Relaxed structures from a DFT study of SiI adsorbed on Ni-terminated δ-Ni2Si(100) (axes b < a < c)

They can include metastable forms and reference structures, such as a clean host or a free molecule. Learned potentials proposed many of the starting structures, and made any amorphous part.

A slab (INi48Si25), relaxed in rev-vdW-DF2 with the first 32 atoms held:
74
Lattice="10.2355 0 0 -0.551 10.2207 0 0 0 22.5" pbc="T T F"
Ni 0.311 1.679 6
Ni 7.85 4.234 6
Ni 5.154 6.789 6
Ni 2.457 9.344 6
Ni 4.737 0.949 6.646
Ni 2.041 3.504 6.646
Ni 9.58 6.059 6.646
Ni 6.883 8.614 6.646
Si 9.008 0.055 6.872
Si 6.311 2.61 6.872
Si 3.615 5.165 6.872
Si 0.918 7.72 6.872
Si 2.542 1.332 7.232
Si -0.155 3.887 7.232
Si 7.384 6.443 7.232
Si 4.687 8.998 7.232
Ni 8.507 2.226 7.459
Ni 5.81 4.782 7.459
Ni 3.114 7.337 7.459
Ni 0.417 9.892 7.459
Ni 6.777 0.401 8.104
Ni 4.081 2.956 8.104
Ni 1.384 5.511 8.104
Ni 8.923 8.067 8.104
Ni 0.762 2.154 8.508
Ni 8.3 4.709 8.508
Ni 5.604 7.264 8.508
Ni 2.907 9.819 8.508
Ni 9.268 0.329 9.154
Ni 6.571 2.884 9.154
Ni 3.874 5.439 9.154
Ni 1.178 7.994 9.154
Si 4.994 1.224 9.326
Si 9.841 6.33 9.326
Si 7.148 8.894 9.374
Si 2.299 3.776 9.467
Si 8.72 2.48 9.774
Si 6.036 5.026 9.791
Si 3.345 7.576 9.791
Si 0.659 10.118 9.774
Ni 7.627 6.697 9.926
Ni 4.928 9.254 9.926
Ni 2.782 1.572 9.978
Ni 0.072 4.14 9.978
Ni 4.472 3.419 10.548
Ni 1.825 5.927 10.548
Ni 7.232 0.865 10.565
Ni 9.362 8.546 10.565
Ni 0.329 1.697 10.869
Ni 5.214 6.853 11.022
Ni 7.873 4.246 11.067
Ni 2.468 9.368 11.067
Ni 4.791 0.935 11.552
Ni 9.563 6.112 11.552
Ni 6.857 8.586 11.611
Ni 1.918 3.375 11.764
Ni 5.75 4.784 12.214
Ni 3.12 7.277 12.214
Si 2.677 1.212 12.32
Ni 8.558 2.175 12.29
Si 6.309 2.576 12.263
Si 9.953 4.016 12.32
Si 3.497 5.041 12.305
Si 7.377 6.418 12.261
Si 0.884 7.716 12.263
Si 4.664 8.99 12.261
Ni 0.363 9.94 12.29
Si 8.334 10.145 12.42
Ni 6.724 0.381 12.945
Ni 4.111 2.899 12.909
Ni 1.325 5.539 12.909
Ni 8.906 8.012 12.945
Si 0.408 1.78 13.238
I 0.662 2.051 15.704

A slab (INi48Si25), relaxed in rev-vdW-DF2 with the first 32 atoms held:
74
Lattice="10.2355 0 0 -0.551 10.2207 0 0 0 22.5" pbc="T T F"
Ni 0.311 1.679 6
Ni 7.85 4.234 6
Ni 5.154 6.789 6
Ni 2.457 9.344 6
Ni 4.737 0.949 6.646
Ni 2.041 3.504 6.646
Ni 9.58 6.059 6.646
Ni 6.883 8.614 6.646
Si 9.008 0.055 6.872
Si 6.311 2.61 6.872
Si 3.615 5.165 6.872
Si 0.918 7.72 6.872
Si 2.542 1.332 7.232
Si -0.155 3.887 7.232
Si 7.384 6.443 7.232
Si 4.687 8.998 7.232
Ni 8.507 2.226 7.459
Ni 5.81 4.782 7.459
Ni 3.114 7.337 7.459
Ni 0.417 9.892 7.459
Ni 6.777 0.401 8.104
Ni 4.081 2.956 8.104
Ni 1.384 5.511 8.104
Ni 8.923 8.067 8.104
Ni 0.762 2.154 8.508
Ni 8.3 4.709 8.508
Ni 5.604 7.264 8.508
Ni 2.907 9.819 8.508
Ni 9.268 0.329 9.154
Ni 6.571 2.884 9.154
Ni 3.874 5.439 9.154
Ni 1.178 7.994 9.154
Si 7.122 8.868 9.3
Si 4.984 1.231 9.351
Si 2.3 3.778 9.37
Si 9.844 6.317 9.358
Si 8.755 2.489 9.738
Si 0.669 10.161 9.714
Si 6.055 5.016 9.805
Si 3.337 7.593 9.797
Ni 7.624 6.685 9.946
Ni 4.917 9.257 9.935
Ni 2.778 1.589 9.957
Ni 0.079 4.137 9.971
Ni 4.495 3.415 10.541
Ni 1.824 5.926 10.53
Ni 7.154 0.957 10.561
Ni 9.461 8.471 10.572
Ni 0.362 1.705 11.031
Ni 5.184 6.825 11.042
Ni 7.912 4.144 11.123
Ni 2.344 9.398 11.104
Ni 6.842 8.588 11.539
Si 9.012 0.031 11.573
Ni 4.703 0.915 11.585
Ni 2.022 3.491 11.613
Ni 9.517 6.061 11.613
Si 0.84 7.702 12.138
Si 6.298 2.529 12.239
Ni 5.795 4.753 12.219
Ni 3.071 7.306 12.202
Si 2.52 1.323 12.302
Si -0.18 3.868 12.312
Si 3.553 5.095 12.309
Si 7.357 6.447 12.287
Si 4.625 8.974 12.261
Ni 8.579 2.074 12.519
Ni 0.298 9.986 12.6
Ni 6.752 0.308 12.913
Ni 4.08 2.913 12.894
Ni 1.331 5.517 12.879
Ni 8.782 8.207 12.993
Si 8.707 0.196 13.972
I 0.071 8.953 15.041

A slab (INi48Si25), relaxed in rev-vdW-DF2 with the first 32 atoms held:
74
Lattice="10.2355 0 0 -0.551 10.2207 0 0 0 22.5" pbc="T T F"
Ni 0.311 1.679 6
Ni 7.85 4.234 6
Ni 5.154 6.789 6
Ni 2.457 9.344 6
Ni 4.737 0.949 6.646
Ni 2.041 3.504 6.646
Ni 9.58 6.059 6.646
Ni 6.883 8.614 6.646
Si 9.008 0.055 6.872
Si 6.311 2.61 6.872
Si 3.615 5.165 6.872
Si 0.918 7.72 6.872
Si 2.542 1.332 7.232
Si -0.155 3.887 7.232
Si 7.384 6.443 7.232
Si 4.687 8.998 7.232
Ni 8.507 2.226 7.459
Ni 5.81 4.782 7.459
Ni 3.114 7.337 7.459
Ni 0.417 9.892 7.459
Ni 6.777 0.401 8.104
Ni 4.081 2.956 8.104
Ni 1.384 5.511 8.104
Ni 8.923 8.067 8.104
Ni 0.762 2.154 8.508
Ni 8.3 4.709 8.508
Ni 5.604 7.264 8.508
Ni 2.907 9.819 8.508
Ni 9.268 0.329 9.154
Ni 6.571 2.884 9.154
Ni 3.874 5.439 9.154
Ni 1.178 7.994 9.154
Si 4.996 1.222 9.342
Si 2.307 3.77 9.321
Si 9.836 6.332 9.329
Si 7.134 8.892 9.325
Si 8.73 2.473 9.786
Si 6.039 5.021 9.782
Si 3.344 7.575 9.778
Si 0.642 10.139 9.783
Ni 2.776 1.577 9.927
Ni 0.084 4.137 9.903
Ni 7.623 6.694 9.921
Ni 4.918 9.248 9.926
Ni 7.194 0.86 10.541
Ni 4.517 3.391 10.539
Ni 1.825 5.921 10.583
Ni 9.33 8.524 10.56
Ni 7.89 4.293 11.044
Ni 5.189 6.82 11.042
Ni 2.49 9.387 11.042
Ni 0.333 1.708 11.059
Ni 2.021 3.475 11.55
Ni 4.715 0.93 11.573
Ni 9.561 6.045 11.576
Ni 6.851 8.611 11.55
Si 0.922 7.716 11.933
Si 8.926 0.024 12.229
Ni 8.459 2.226 12.234
Si -0.168 3.854 12.198
Ni 5.795 4.748 12.236
Si 3.564 5.081 12.191
Si 7.335 6.447 12.234
Ni 3.119 7.307 12.237
Si 2.524 1.309 12.255
Si 6.227 2.533 12.295
Si 4.672 8.991 12.256
Ni 0.379 9.878 12.266
Ni 6.736 0.364 12.907
Ni 4.033 2.917 12.899
Ni 8.81 8.07 12.945
Ni 1.326 5.457 12.985
Si -0.083 6.825 14.068
I 1.45 5.228 15.558

A slab (INi48Si25), relaxed in rev-vdW-DF2 with the first 32 atoms held:
74
Lattice="10.2355 0 0 -0.551 10.2207 0 0 0 22.5" pbc="T T F"
Ni 0.311 1.679 6
Ni 7.85 4.234 6
Ni 5.154 6.789 6
Ni 2.457 9.344 6
Ni 4.737 0.949 6.646
Ni 2.041 3.504 6.646
Ni 9.58 6.059 6.646
Ni 6.883 8.614 6.646
Si 9.008 0.055 6.872
Si 6.311 2.61 6.872
Si 3.615 5.165 6.872
Si 0.918 7.72 6.872
Si 2.542 1.332 7.232
Si -0.155 3.887 7.232
Si 7.384 6.443 7.232
Si 4.687 8.998 7.232
Ni 8.507 2.226 7.459
Ni 5.81 4.782 7.459
Ni 3.114 7.337 7.459
Ni 0.417 9.892 7.459
Ni 6.777 0.401 8.104
Ni 4.081 2.956 8.104
Ni 1.384 5.511 8.104
Ni 8.923 8.067 8.104
Ni 0.762 2.154 8.508
Ni 8.3 4.709 8.508
Ni 5.604 7.264 8.508
Ni 2.907 9.819 8.508
Ni 9.268 0.329 9.154
Ni 6.571 2.884 9.154
Ni 3.874 5.439 9.154
Ni 1.178 7.994 9.154
Si 4.97 1.202 9.281
Si 7.155 8.872 9.343
Si 2.286 3.782 9.366
Si 9.843 6.333 9.368
Si 8.754 2.48 9.74
Si 6.06 5.052 9.723
Si 3.358 7.561 9.809
Si 0.633 10.148 9.81
Ni 2.762 1.586 9.947
Ni 4.931 9.233 9.914
Ni 0.083 4.136 9.963
Ni 7.626 6.695 9.96
Ni 1.793 5.961 10.542
Ni 9.355 8.497 10.542
Ni 7.306 0.767 10.591
Ni 4.446 3.53 10.552
Ni 7.888 4.293 11.003
Ni 0.208 1.743 11.137
Ni 5.218 6.677 11.139
Ni 2.473 9.351 11.056
Ni 4.699 0.877 11.506
Si 6.274 2.573 11.521
Ni 2.045 3.456 11.617
Ni 9.572 6.044 11.607
Ni 6.85 8.593 11.588
Ni 3.102 7.271 12.226
Si 4.671 8.947 12.231
Ni 0.373 9.877 12.227
Si 8.91 0.052 12.275
Si 2.54 1.302 12.29
Si -0.179 3.869 12.298
Si 3.627 5.049 12.302
Si 7.377 6.414 12.304
Si 0.866 7.657 12.302
Ni 8.322 2.313 12.482
Ni 5.922 4.618 12.549
Ni 4.202 2.828 12.92
Ni 1.381 5.459 12.898
Ni 8.884 8.062 12.892
Ni 6.668 0.437 12.993
Si 6.267 2.623 13.934
I 6.671 0.483 15.563

A slab (INi48Si25), relaxed in rev-vdW-DF2 with the first 32 atoms held:
74
Lattice="10.2355 0 0 -0.551 10.2207 0 0 0 22.5" pbc="T T F"
Ni 0.311 1.679 6
Ni 7.85 4.234 6
Ni 5.154 6.789 6
Ni 2.457 9.344 6
Ni 4.737 0.949 6.646
Ni 2.041 3.504 6.646
Ni 9.58 6.059 6.646
Ni 6.883 8.614 6.646
Si 9.008 0.055 6.872
Si 6.311 2.61 6.872
Si 3.615 5.165 6.872
Si 0.918 7.72 6.872
Si 2.542 1.332 7.232
Si -0.155 3.887 7.232
Si 7.384 6.443 7.232
Si 4.687 8.998 7.232
Ni 8.507 2.226 7.459
Ni 5.81 4.782 7.459
Ni 3.114 7.337 7.459
Ni 0.417 9.892 7.459
Ni 6.777 0.401 8.104
Ni 4.081 2.956 8.104
Ni 1.384 5.511 8.104
Ni 8.923 8.067 8.104
Ni 0.762 2.154 8.508
Ni 8.3 4.709 8.508
Ni 5.604 7.264 8.508
Ni 2.907 9.819 8.508
Ni 9.268 0.329 9.154
Ni 6.571 2.884 9.154
Ni 3.874 5.439 9.154
Ni 1.178 7.994 9.154
Si 5.004 1.211 9.334
Si 2.297 3.775 9.3
Si 9.831 6.336 9.32
Si 7.137 8.889 9.351
Si 3.354 7.592 9.744
Si 8.744 2.468 9.785
Si 6.042 5.024 9.791
Si 0.648 10.14 9.784
Ni 2.781 1.586 9.916
Ni 0.093 4.152 9.91
Ni 7.613 6.689 9.931
Ni 4.924 9.242 9.939
Ni 7.207 0.842 10.537
Ni 4.518 3.368 10.543
Ni 9.31 8.538 10.526
Ni 1.846 6.015 10.616
Ni 0.373 1.752 11.045
Ni 7.893 4.262 11.046
Ni 5.115 6.819 11.065
Ni 2.491 9.307 11.059
Ni 2.015 3.535 11.546
Ni 9.572 6.035 11.548
Ni 4.714 0.915 11.565
Ni 6.847 8.565 11.584
Si 3.622 5.139 11.999
Si 0.853 7.693 12.069
Si 2.536 1.299 12.221
Ni 8.507 2.174 12.226
Si 6.28 2.519 12.247
Si -0.198 3.884 12.24
Ni 5.816 4.733 12.238
Ni 0.375 9.894 12.206
Si 7.378 6.412 12.266
Si 4.66 8.962 12.268
Si 8.37 10.175 12.285
Ni 3.086 7.313 12.52
Ni 6.735 0.348 12.896
Ni 4.062 2.907 12.912
Ni 8.911 8.01 12.878
Ni 1.302 5.449 13.053
Si 2.445 3.82 14.039
I 2.416 6.845 14.96

A slab (INi48Si25), relaxed in rev-vdW-DF2 with the first 32 atoms held:
74
Lattice="10.2355 0 0 -0.551 10.2207 0 0 0 22.5" pbc="T T F"
Ni 0.311 1.679 6
Ni 7.85 4.234 6
Ni 5.154 6.789 6
Ni 2.457 9.344 6
Ni 4.737 0.949 6.646
Ni 2.041 3.504 6.646
Ni 9.58 6.059 6.646
Ni 6.883 8.614 6.646
Si 9.008 0.055 6.872
Si 6.311 2.61 6.872
Si 3.615 5.165 6.872
Si 0.918 7.72 6.872
Si 2.542 1.332 7.232
Si -0.155 3.887 7.232
Si 7.384 6.443 7.232
Si 4.687 8.998 7.232
Ni 8.507 2.226 7.459
Ni 5.81 4.782 7.459
Ni 3.114 7.337 7.459
Ni 0.417 9.892 7.459
Ni 6.777 0.401 8.104
Ni 4.081 2.956 8.104
Ni 1.384 5.511 8.104
Ni 8.923 8.067 8.104
Ni 0.762 2.154 8.508
Ni 8.3 4.709 8.508
Ni 5.604 7.264 8.508
Ni 2.907 9.819 8.508
Ni 9.268 0.329 9.154
Ni 6.571 2.884 9.154
Ni 3.874 5.439 9.154
Ni 1.178 7.994 9.154
Si 4.985 1.229 9.333
Si 9.843 6.325 9.32
Si 7.14 8.885 9.301
Si 2.301 3.773 9.351
Si 0.658 10.146 9.743
Si 8.737 2.471 9.791
Si 6.039 5.031 9.785
Si 3.349 7.581 9.784
Ni 2.774 1.582 9.939
Ni 0.079 4.129 9.931
Ni 7.635 6.704 9.911
Ni 4.928 9.251 9.916
Ni 7.166 0.86 10.543
Ni 4.498 3.41 10.537
Ni 1.834 5.924 10.526
Ni 9.401 8.554 10.616
Ni 7.876 4.279 11.046
Ni 5.223 6.856 11.045
Ni 0.344 1.642 11.065
Ni 2.417 9.376 11.06
Ni 9.557 6.049 11.548
Ni 6.915 8.59 11.548
Ni 4.704 0.924 11.564
Ni 1.993 3.465 11.584
Si 8.982 0.061 11.997
Si 0.895 7.654 12.068
Ni 8.458 2.229 12.238
Si 6.222 2.575 12.243
Ni 5.758 4.78 12.227
Si 7.383 6.399 12.24
Ni 3.118 7.294 12.206
Si 4.654 8.99 12.221
Si 2.508 1.303 12.268
Si -0.185 3.879 12.266
Si 3.519 5.072 12.285
Ni 0.394 9.864 12.523
Ni 6.727 0.382 12.911
Ni 4.03 2.91 12.895
Ni 1.328 5.496 12.878
Ni 8.863 7.98 13.053
Si 7.18 9.04 14.038
I -0.041 9.171 14.963
